Relaxed crystal structures

Rb2MgCoF6 (P4/mmm), relaxed in r2SCAN+U:
{"group": "P4/mmm", "cell": {"a": 4.093, "c": 8.182}, "sites": [["Rb", "2g", 0, 0, 0.2501], ["Mg", "1c", 0.5, 0.5, 0], ["Co", "1d", 0.5, 0.5, 0.5], ["F", "2e", 0, 0.5, 0.5], ["F", "2f", 0, 0.5, 0], ["F", "2h", 0.5, 0.5, 0.2457]]}

TlCoF4 (P4/nmm), relaxed in r2SCAN+U:
{"group": "P4/nmm", "origin": 2, "cell": {"a": 5.497, "c": 6.301}, "sites": [["Tl", "2c", 0.25, 0.25, 0.4198], ["Co", "2a", 0.75, 0.25, 0], ["F", "4d", 0, 0, 0], ["F", "4f", 0.75, 0.25, 0.2911]]}

KCo2F7 (C2/m), relaxed in r2SCAN+U:
{"group": "C2/m", "cell": {"a": 9.594, "b": 5.816, "c": 4.651, "beta": 105.81}, "sites": [["K", "2a", 0, 0, 0], ["Co", "4i", 0.3624, 0, 0.247], ["F", "2b", 0, 0.5, 0], ["F", "4e", 0.25, 0.25, 0], ["F", "4i", 0.2402, 0, 0.4657], ["F", "4h", 0, 0.2822, 0.5]]}

KCoF4 (Cmcm), relaxed in r2SCAN+U:
{"group": "Cmcm", "cell": {"a": 5.504, "b": 13.048, "c": 5.62}, "sites": [["K", "4c", 0, 0.9054, 0.25], ["Co", "4c", 0, 0.2499, 0.25], ["F", "8d", 0.25, 0.25, 0], ["F", "4c", 0, 0.388, 0.25], ["F", "4c", 0, 0.1088, 0.25]]}

KCoF4 (P21/m), relaxed in r2SCAN+U:
{"group": "P2_1/m", "cell": {"a": 5.555, "b": 5.515, "c": 6.268, "beta": 100.73}, "sites": [["K", "2e", 0.7984, 0.25, 0.3608], ["Co", "2e", 0.2479, 0.25, 0.0015], ["F", "2a", 0, 0, 0], ["F", "2b", 0.5, 0, 0], ["F", "2e", 0.3069, 0.25, 0.2961], ["F", "2e", 0.1739, 0.25, 0.7037]]}

AgCoF4 (Cmcm), relaxed in r2SCAN+U:
{"group": "Cmcm", "cell": {"a": 5.474, "b": 11.802, "c": 5.604}, "sites": [["Ag", "4c", 0, 0.9033, 0.25], ["Co", "4c", 0, 0.253, 0.25], ["F", "8d", 0.25, 0.25, 0], ["F", "4c", 0, 0.4048, 0.25], ["F", "4c", 0, 0.0961, 0.25]]}

RbCoF4 (Cmcm), relaxed in r2SCAN+U:
{"group": "Cmcm", "cell": {"a": 5.542, "b": 13.864, "c": 5.652}, "sites": [["Rb", "4c", 0, 0.9093, 0.25], ["Co", "4c", 0, 0.2496, 0.25], ["F", "8d", 0.25, 0.25, 0], ["F", "4c", 0, 0.3799, 0.25], ["F", "4c", 0, 0.117, 0.25]]}

KCoF4 (C2/m), relaxed in r2SCAN+U:
{"group": "C2/m", "cell": {"a": 7.865, "b": 7.798, "c": 6.157, "beta": 102.43}, "sites": [["K", "4i", 0.2155, 0, 0.6189], ["Co", "4g", 0, 0.2477, 0], ["F", "2a", 0, 0, 0], ["F", "2b", 0, 0.5, 0], ["F", "4e", 0.25, 0.25, 0], ["F", "8j", 0.0552, 0.2401, 0.3033]]}

RbCoF4 (Aem2), relaxed in r2SCAN+U:
{"group": "Aem2", "cell": {"a": 6.168, "b": 7.671, "c": 7.832}, "sites": [["Rb", "4c", 0.453, 0.25, 0], ["Co", "4a", 0, 0, 0.2294], ["F", "4a", 0, 0, 0.4789], ["F", "4c", 0.0766, 0.25, 0.2293], ["F", "8d", 0.2896, 0.0474, 0.7272]]}

CsCoF4 (Cmcm), relaxed in r2SCAN+U:
{"group": "Cmcm", "cell": {"a": 5.591, "b": 15.158, "c": 5.698}, "sites": [["Cs", "4c", 0, 0.9118, 0.25], ["Co", "4c", 0, 0.2491, 0.25], ["F", "8d", 0.25, 0.25, 0], ["F", "4c", 0, 0.3686, 0.25], ["F", "4c", 0, 0.1284, 0.25]]}

BaCo2F6 (Fm-3m), relaxed in r2SCAN+U:
{"group": "Fm-3m", "cell": {"a": 8.098}, "sites": [["Ba", "4a", 0, 0, 0], ["Co", "8c", 0.25, 0.25, 0.25], ["F", "24d", 0, 0.25, 0.25]]}
